Relaxed structures from a DFT study of CpH adsorbed on Al-terminated θ-CuAl2(001)

They can include metastable forms and reference structures, such as a clean host or a free molecule. Learned potentials proposed many of the starting structures, and made any amorphous part.

A slab (Al64C5Cu24H6), relaxed in rev-vdW-DF2 with the first 48 atoms held:
99
Lattice="12.0884 0 0 0 12.0884 0 0 0 25" pbc="T T F"
Al 3.979 0.957 6
Al 10.023 0.957 6
Al 0.957 2.065 6
Al 7.001 2.065 6
Al 5.088 3.979 6
Al 11.132 3.979 6
Al 2.065 5.088 6
Al 8.11 5.088 6
Al 3.979 7.001 6
Al 10.023 7.001 6
Al 0.957 8.11 6
Al 7.001 8.11 6
Al 5.088 10.023 6
Al 11.132 10.023 6
Al 2.065 11.132 6
Al 8.11 11.132 6
Cu 0 0 7.218
Cu 6.044 0 7.218
Cu 3.022 3.022 7.218
Cu 9.066 3.022 7.218
Cu 0 6.044 7.218
Cu 6.044 6.044 7.218
Cu 3.022 9.066 7.218
Cu 9.066 9.066 7.218
Al 2.065 0.957 8.435
Al 8.11 0.957 8.435
Al 5.088 2.065 8.435
Al 11.132 2.065 8.435
Al 0.957 3.979 8.435
Al 7.001 3.979 8.435
Al 3.979 5.088 8.435
Al 10.023 5.088 8.435
Al 2.065 7.001 8.435
Al 8.11 7.001 8.435
Al 5.088 8.11 8.435
Al 11.132 8.11 8.435
Al 0.957 10.023 8.435
Al 7.001 10.023 8.435
Al 3.979 11.132 8.435
Al 10.023 11.132 8.435
Cu 0 0 9.653
Cu 6.044 0 9.653
Cu 3.022 3.022 9.653
Cu 9.066 3.022 9.653
Cu 0 6.044 9.653
Cu 6.044 6.044 9.653
Cu 3.022 9.066 9.653
Cu 9.066 9.066 9.653
Al 3.993 0.924 10.789
Al 10.034 0.968 10.803
Al 6.984 2.087 10.799
Al 5.097 3.973 10.809
Al 2.06 5.079 10.793
Al 8.087 5.117 10.789
Al 3.975 6.997 10.789
Al 9.984 7.011 10.79
Al 0.936 8.126 10.791
Al 11.148 10.016 10.8
Al 2.097 11.117 10.786
Al 8.121 11.145 10.771
Al 0.963 2.059 10.871
Al 11.124 3.982 10.867
Al 6.998 8.12 10.928
Al 5.094 10.015 10.934
Cu 0.078 0.012 12.139
Cu 3.011 2.936 12.138
Cu 9.075 3.093 12.134
Cu 11.996 6.03 12.131
Cu 6.017 6.079 12.149
Cu 3.034 9.039 12.112
Cu 9.061 9.088 12.114
Cu 6.056 12.077 12.123
Al 2.41 0.608 13.064
Al 8.177 1.025 13.076
Al 5.136 2.086 13.114
Al 11.164 2.101 13.128
Al 0.93 3.954 13.126
Al 6.977 3.988 13.128
Al 3.882 5.013 13.078
Al 9.679 5.411 13.059
Al 1.975 6.919 13.06
Al 11.152 8.158 13.106
Al 0.969 9.995 13.126
Al 10.089 11.209 13.074
Al 4.609 7.651 13.434
Al 7.435 10.459 13.373
Al 7.802 7.332 13.573
Al 4.305 10.793 13.59
C 6.777 9.759 15.114
C 5.221 9.817 15.191
C 4.813 8.335 15.3
C 7.206 8.275 15.311
H 3.842 8.199 15.805
H 5.95 6.533 15.909
H 8.114 8.22 15.939
H 7.217 10.408 15.893
C 5.986 7.635 15.995
H 4.915 10.376 16.097
H 5.988 7.876 17.079

A slab (Al64C5Cu24H6), relaxed in rev-vdW-DF2 with the first 48 atoms held:
99
Lattice="12.0884 0 0 0 12.0884 0 0 0 25" pbc="T T F"
Al 3.979 0.957 6
Al 10.023 0.957 6
Al 0.957 2.065 6
Al 7.001 2.065 6
Al 5.088 3.979 6
Al 11.132 3.979 6
Al 2.065 5.088 6
Al 8.11 5.088 6
Al 3.979 7.001 6
Al 10.023 7.001 6
Al 0.957 8.11 6
Al 7.001 8.11 6
Al 5.088 10.023 6
Al 11.132 10.023 6
Al 2.065 11.132 6
Al 8.11 11.132 6
Cu 0 0 7.218
Cu 6.044 0 7.218
Cu 3.022 3.022 7.218
Cu 9.066 3.022 7.218
Cu 0 6.044 7.218
Cu 6.044 6.044 7.218
Cu 3.022 9.066 7.218
Cu 9.066 9.066 7.218
Al 2.065 0.957 8.435
Al 8.11 0.957 8.435
Al 5.088 2.065 8.435
Al 11.132 2.065 8.435
Al 0.957 3.979 8.435
Al 7.001 3.979 8.435
Al 3.979 5.088 8.435
Al 10.023 5.088 8.435
Al 2.065 7.001 8.435
Al 8.11 7.001 8.435
Al 5.088 8.11 8.435
Al 11.132 8.11 8.435
Al 0.957 10.023 8.435
Al 7.001 10.023 8.435
Al 3.979 11.132 8.435
Al 10.023 11.132 8.435
Cu 0 0 9.653
Cu 6.044 0 9.653
Cu 3.022 3.022 9.653
Cu 9.066 3.022 9.653
Cu 0 6.044 9.653
Cu 6.044 6.044 9.653
Cu 3.022 9.066 9.653
Cu 9.066 9.066 9.653
Al 3.956 0.934 10.807
Al 10.012 0.95 10.808
Al 0.929 2.087 10.809
Al 6.992 2.074 10.818
Al 5.096 3.969 10.817
Al 11.115 3.993 10.808
Al 2.079 5.109 10.799
Al 3.972 6.99 10.808
Al 0.936 8.117 10.815
Al 7.016 8.092 10.808
Al 5.109 9.995 10.809
Al 11.138 10.002 10.815
Al 2.061 11.127 10.848
Al 8.132 11.145 10.8
Al 8.143 5.121 10.873
Al 10.002 6.98 10.901
Cu 3.017 3.023 12.109
Cu 9.062 3.045 12.143
Cu 6.066 6.038 12.142
Cu 12.079 6.054 12.117
Cu 3.009 9.075 12.127
Cu 9.076 9.054 12.118
Cu 0.008 12.075 12.127
Cu 6.046 12.082 12.11
Al 2.101 0.931 13.1
Al 8.137 0.917 13.1
Al 5.066 2.042 13.122
Al 11.177 2.067 13.077
Al 6.904 3.882 13.057
Al 0.963 3.952 13.075
Al 3.938 5.115 13.1
Al 2.09 6.985 13.102
Al 5.089 8.153 13.078
Al 0.837 9.902 13.086
Al 6.975 10.026 13.075
Al 3.954 11.167 13.1
Al 10.006 11.156 13.102
Al 10.319 4.812 13.348
Al 7.835 7.289 13.347
Al 11.075 8.053 13.253
H 7.904 4.862 15.252
C 10.081 5.354 15.32
C 8.368 7.045 15.321
C 10.681 6.697 15.522
C 9.704 7.661 15.524
C 8.609 5.576 15.72
H 11.744 6.874 15.696
H 9.867 8.728 15.694
H 10.592 4.55 15.872
H 7.557 7.545 15.873
H 8.494 5.458 16.816

A slab (Al64C5Cu24H6), relaxed in rev-vdW-DF2 with the first 48 atoms held:
99
Lattice="12.0884 0 0 0 12.0884 0 0 0 25" pbc="T T F"
Al 3.979 0.957 6
Al 10.023 0.957 6
Al 0.957 2.065 6
Al 7.001 2.065 6
Al 5.088 3.979 6
Al 11.132 3.979 6
Al 2.065 5.088 6
Al 8.11 5.088 6
Al 3.979 7.001 6
Al 10.023 7.001 6
Al 0.957 8.11 6
Al 7.001 8.11 6
Al 5.088 10.023 6
Al 11.132 10.023 6
Al 2.065 11.132 6
Al 8.11 11.132 6
Cu 0 0 7.218
Cu 6.044 0 7.218
Cu 3.022 3.022 7.218
Cu 9.066 3.022 7.218
Cu 0 6.044 7.218
Cu 6.044 6.044 7.218
Cu 3.022 9.066 7.218
Cu 9.066 9.066 7.218
Al 2.065 0.957 8.435
Al 8.11 0.957 8.435
Al 5.088 2.065 8.435
Al 11.132 2.065 8.435
Al 0.957 3.979 8.435
Al 7.001 3.979 8.435
Al 3.979 5.088 8.435
Al 10.023 5.088 8.435
Al 2.065 7.001 8.435
Al 8.11 7.001 8.435
Al 5.088 8.11 8.435
Al 11.132 8.11 8.435
Al 0.957 10.023 8.435
Al 7.001 10.023 8.435
Al 3.979 11.132 8.435
Al 10.023 11.132 8.435
Cu 0 0 9.653
Cu 6.044 0 9.653
Cu 3.022 3.022 9.653
Cu 9.066 3.022 9.653
Cu 0 6.044 9.653
Cu 6.044 6.044 9.653
Cu 3.022 9.066 9.653
Cu 9.066 9.066 9.653
Al 3.957 0.929 10.809
Al 10.015 0.937 10.814
Al 0.934 2.08 10.799
Al 7.006 2.06 10.848
Al 5.111 3.956 10.807
Al 11.142 3.972 10.808
Al 2.075 5.096 10.818
Al 8.137 5.109 10.809
Al 3.97 6.992 10.818
Al 10.039 7.014 10.806
Al 6.986 8.132 10.8
Al 5.093 10.012 10.809
Al 2.05 11.115 10.807
Al 8.129 11.139 10.815
Al 0.923 8.143 10.874
Al 11.153 10.002 10.901
Cu 6.057 0.008 12.127
Cu 3.022 3.017 12.109
Cu 9.058 3.009 12.127
Cu 6.05 6.046 12.109
Cu 0.006 6.065 12.142
Cu 2.998 9.063 12.144
Cu 9.076 9.076 12.117
Cu 12.078 12.08 12.116
Al 8.229 0.837 13.086
Al 2.09 0.964 13.075
Al 5.114 2.101 13.1
Al 11.147 2.091 13.102
Al 0.929 3.938 13.1
Al 6.966 3.954 13.1
Al 4.002 5.066 13.122
Al 9.979 5.09 13.078
Al 2.162 6.905 13.058
Al 8.106 6.975 13.074
Al 5.125 8.136 13.101
Al 6.975 10.005 13.101
Al 3.975 11.178 13.077
Al 10.079 11.076 13.249
Al 10.848 7.841 13.338
Al 1.229 10.319 13.347
H 1.175 7.906 15.254
C 11.08 8.372 15.315
C 0.683 10.083 15.317
C 10.463 9.706 15.516
C 11.428 10.683 15.515
C 0.459 8.612 15.718
H 9.396 9.87 15.68
H 11.25 11.747 15.688
H 10.576 7.56 15.861
H 1.484 10.595 15.872
H 0.573 8.498 16.815

A slab (Al64C5Cu24H6), relaxed in rev-vdW-DF2 with the first 48 atoms held:
99
Lattice="12.0884 0 0 0 12.0884 0 0 0 25" pbc="T T F"
Al 3.979 0.957 6
Al 10.023 0.957 6
Al 0.957 2.065 6
Al 7.001 2.065 6
Al 5.088 3.979 6
Al 11.132 3.979 6
Al 2.065 5.088 6
Al 8.11 5.088 6
Al 3.979 7.001 6
Al 10.023 7.001 6
Al 0.957 8.11 6
Al 7.001 8.11 6
Al 5.088 10.023 6
Al 11.132 10.023 6
Al 2.065 11.132 6
Al 8.11 11.132 6
Cu 0 0 7.218
Cu 6.044 0 7.218
Cu 3.022 3.022 7.218
Cu 9.066 3.022 7.218
Cu 0 6.044 7.218
Cu 6.044 6.044 7.218
Cu 3.022 9.066 7.218
Cu 9.066 9.066 7.218
Al 2.065 0.957 8.435
Al 8.11 0.957 8.435
Al 5.088 2.065 8.435
Al 11.132 2.065 8.435
Al 0.957 3.979 8.435
Al 7.001 3.979 8.435
Al 3.979 5.088 8.435
Al 10.023 5.088 8.435
Al 2.065 7.001 8.435
Al 8.11 7.001 8.435
Al 5.088 8.11 8.435
Al 11.132 8.11 8.435
Al 0.957 10.023 8.435
Al 7.001 10.023 8.435
Al 3.979 11.132 8.435
Al 10.023 11.132 8.435
Cu 0 0 9.653
Cu 6.044 0 9.653
Cu 3.022 3.022 9.653
Cu 9.066 3.022 9.653
Cu 0 6.044 9.653
Cu 6.044 6.044 9.653
Cu 3.022 9.066 9.653
Cu 9.066 9.066 9.653
Al 3.975 0.94 10.813
Al 10.004 0.931 10.798
Al 0.946 2.062 10.822
Al 6.99 2.064 10.819
Al 5.104 3.956 10.77
Al 11.135 3.958 10.813
Al 8.116 5.106 10.81
Al 10.005 6.991 10.804
Al 0.973 8.087 10.815
Al 6.976 8.118 10.803
Al 5.094 10 10.803
Al 11.158 9.987 10.808
Al 2.092 11.134 10.814
Al 8.104 11.124 10.844
Al 2.097 5.134 10.868
Al 3.982 7.013 10.947
Cu 3.004 3.018 12.131
Cu 9.057 3.027 12.116
Cu 12.076 6.019 12.116
Cu 6.04 6.058 12.118
Cu 3.046 9.047 12.138
Cu 9.055 9.076 12.123
Cu 0.02 12.065 12.117
Cu 6.058 12.078 12.126
Al 0.832 3.867 13.047
Al 6.849 9.875 13.046
Al 2.135 0.879 13.094
Al 8.156 0.928 13.102
Al 11.092 2.01 13.13
Al 5.106 2.078 13.1
Al 6.962 3.943 13.071
Al 4.04 5.013 13.098
Al 9.954 5.139 13.088
Al 8.102 7.009 13.119
Al 11.129 8.118 13.089
Al 0.925 9.973 13.074
Al 4.005 11.111 13.132
Al 10.008 11.163 13.095
Al 1.865 7.142 13.262
Al 5.015 8.002 13.448
C 2.308 6.699 15.22
C 3.233 5.518 15.313
C 4.592 7.424 15.421
H 2.906 4.486 15.459
C 4.534 5.962 15.479
H 2.876 8.844 15.454
H 5.402 5.313 15.621
H 1.341 6.53 15.72
C 3.16 7.843 15.82
H 5.409 7.876 16
H 3.061 7.856 16.925

A slab (Al64C5Cu24H6), relaxed in rev-vdW-DF2 with the first 48 atoms held:
99
Lattice="12.0884 0 0 0 12.0884 0 0 0 25" pbc="T T F"
Al 3.979 0.957 6
Al 10.023 0.957 6
Al 0.957 2.065 6
Al 7.001 2.065 6
Al 5.088 3.979 6
Al 11.132 3.979 6
Al 2.065 5.088 6
Al 8.11 5.088 6
Al 3.979 7.001 6
Al 10.023 7.001 6
Al 0.957 8.11 6
Al 7.001 8.11 6
Al 5.088 10.023 6
Al 11.132 10.023 6
Al 2.065 11.132 6
Al 8.11 11.132 6
Cu 0 0 7.218
Cu 6.044 0 7.218
Cu 3.022 3.022 7.218
Cu 9.066 3.022 7.218
Cu 0 6.044 7.218
Cu 6.044 6.044 7.218
Cu 3.022 9.066 7.218
Cu 9.066 9.066 7.218
Al 2.065 0.957 8.435
Al 8.11 0.957 8.435
Al 5.088 2.065 8.435
Al 11.132 2.065 8.435
Al 0.957 3.979 8.435
Al 7.001 3.979 8.435
Al 3.979 5.088 8.435
Al 10.023 5.088 8.435
Al 2.065 7.001 8.435
Al 8.11 7.001 8.435
Al 5.088 8.11 8.435
Al 11.132 8.11 8.435
Al 0.957 10.023 8.435
Al 7.001 10.023 8.435
Al 3.979 11.132 8.435
Al 10.023 11.132 8.435
Cu 0 0 9.653
Cu 6.044 0 9.653
Cu 3.022 3.022 9.653
Cu 9.066 3.022 9.653
Cu 0 6.044 9.653
Cu 6.044 6.044 9.653
Cu 3.022 9.066 9.653
Cu 9.066 9.066 9.653
Al 3.985 0.965 10.845
Al 9.996 0.954 10.814
Al 0.931 2.101 10.808
Al 6.995 2.088 10.803
Al 5.112 3.971 10.803
Al 11.115 4.001 10.814
Al 2.084 5.097 10.804
Al 3.972 6.983 10.81
Al 0.954 8.13 10.813
Al 6.984 8.133 10.77
Al 5.098 10.025 10.819
Al 11.143 10.026 10.821
Al 8.113 11.148 10.813
Al 2.084 11.157 10.798
Al 8.106 5.075 10.947
Al 9.991 6.954 10.867
Cu 6.031 0.01 12.127
Cu 12.069 0.023 12.117
Cu 3.034 3.013 12.123
Cu 9.043 3.041 12.138
Cu 6.048 6.032 12.116
Cu 0.011 6.068 12.116
Cu 3.032 9.062 12.116
Cu 9.084 9.069 12.131
Al 5.242 2.215 13.046
Al 11.256 8.22 13.046
Al 2.08 0.925 13.095
Al 8.085 0.976 13.131
Al 11.165 2.114 13.073
Al 0.961 3.97 13.088
Al 3.988 5.08 13.119
Al 2.135 6.949 13.088
Al 8.051 7.071 13.096
Al 5.125 8.145 13.073
Al 6.983 10.009 13.1
Al 0.996 10.078 13.13
Al 3.932 11.161 13.102
Al 9.955 11.206 13.094
Al 10.234 4.935 13.27
Al 7.075 4.09 13.449
C 9.793 5.374 15.228
C 8.883 6.565 15.321
C 7.498 4.677 15.416
H 9.198 3.236 15.456
C 7.575 6.141 15.473
H 9.223 7.595 15.456
H 6.717 6.802 15.612
H 10.76 5.528 15.73
C 8.924 4.24 15.822
H 6.676 4.239 15.999
H 9.016 4.226 16.927
